Relaxed structures from a DFT study of the aqueous cleavage of the Si-O bond of SiH(SiH3)2-OH (a cluster model of silicon) by HF; 3 further explicit waters

They can include metastable forms and fragments. Learned potentials proposed many of the starting structures.

The reactants' complex (1 F, 15 H, 4 O and 3 Si atoms, singlet), relaxed in B3LYP-D4 in a continuum of water:
23
pbc="F F F"
Si 0.296 1.012 3.057
Si 0.052 -0.831 1.62
Si -2.067 -0.813 0.594
O 1.275 -0.731 0.486
F -0.49 -0.645 -3.27
O 1.658 1.684 -0.755
O 0.96 -2.287 -1.645
O -0.472 1.569 -2.339
H 0.142 2.28 2.296
H -0.752 0.96 4.11
H 1.631 1.015 3.712
H 0.184 -2.091 2.408
H -3.125 -0.99 1.626
H -2.302 0.482 -0.099
H -2.195 -1.907 -0.406
H 1.209 -1.336 -0.31
H -0.493 0.306 -2.862
H 1.586 0.835 -0.254
H 1.604 2.381 -0.083
H 1.788 -2.512 -2.096
H 0.458 -1.737 -2.285
H 0.312 1.657 -1.719
H -1.26 1.699 -1.786

The products' complex (1 F, 15 H, 4 O and 3 Si atoms, singlet), relaxed in B3LYP-D4 in a continuum of water:
23
pbc="F F F"
Si 1.762 2.353 -0.226
Si 1.428 0.467 1.135
Si -0.218 0.7 2.797
O -0.817 0.555 -0.269
F 2.855 0.283 1.98
O -0.185 -0.316 -2.736
O -1.964 -1.906 0.269
O -0.692 -2.895 -1.959
H 0.683 3.351 -0.003
H 3.064 3.001 0.091
H 1.77 1.979 -1.665
H 1.346 -0.806 0.382
H -1.032 -0.538 2.922
H -1.126 1.832 2.479
H 0.42 0.97 4.114
H -1.385 1.339 -0.307
H -0.598 0.326 -1.213
H 0.767 -0.211 -2.887
H -1.621 -0.987 0.171
H -1.616 -2.212 1.12
H -1.18 -2.644 -1.135
H -0.316 -1.281 -2.553
H -1.342 -3.36 -2.507

An intermediate (1 F, 15 H, 4 O and 3 Si atoms, singlet), relaxed in B3LYP-D4 in a continuum of water:
23
pbc="F F F"
Si 1.753 2.412 -0.248
Si 1.095 0.504 0.965
Si -0.242 0.75 2.889
O -0.484 0.376 -0.104
F 2.606 0.481 1.908
O -0.073 -0.424 -2.579
O -1.829 -1.877 0.148
O -1.076 -2.649 -2.098
H 0.602 3.339 -0.462
H 2.841 3.207 0.39
H 2.24 2.038 -1.61
H 1.401 -0.856 0.442
H -0.888 -0.545 3.26
H -1.359 1.711 2.646
H 0.487 1.224 4.1
H -1.071 1.148 -0.071
H -0.192 -0.036 -1.654
H 0.884 -0.451 -2.737
H -1.345 -0.992 0.137
H -1.45 -2.38 0.886
H -1.443 -2.422 -1.126
H -0.619 -1.736 -2.404
H -1.838 -2.822 -2.68
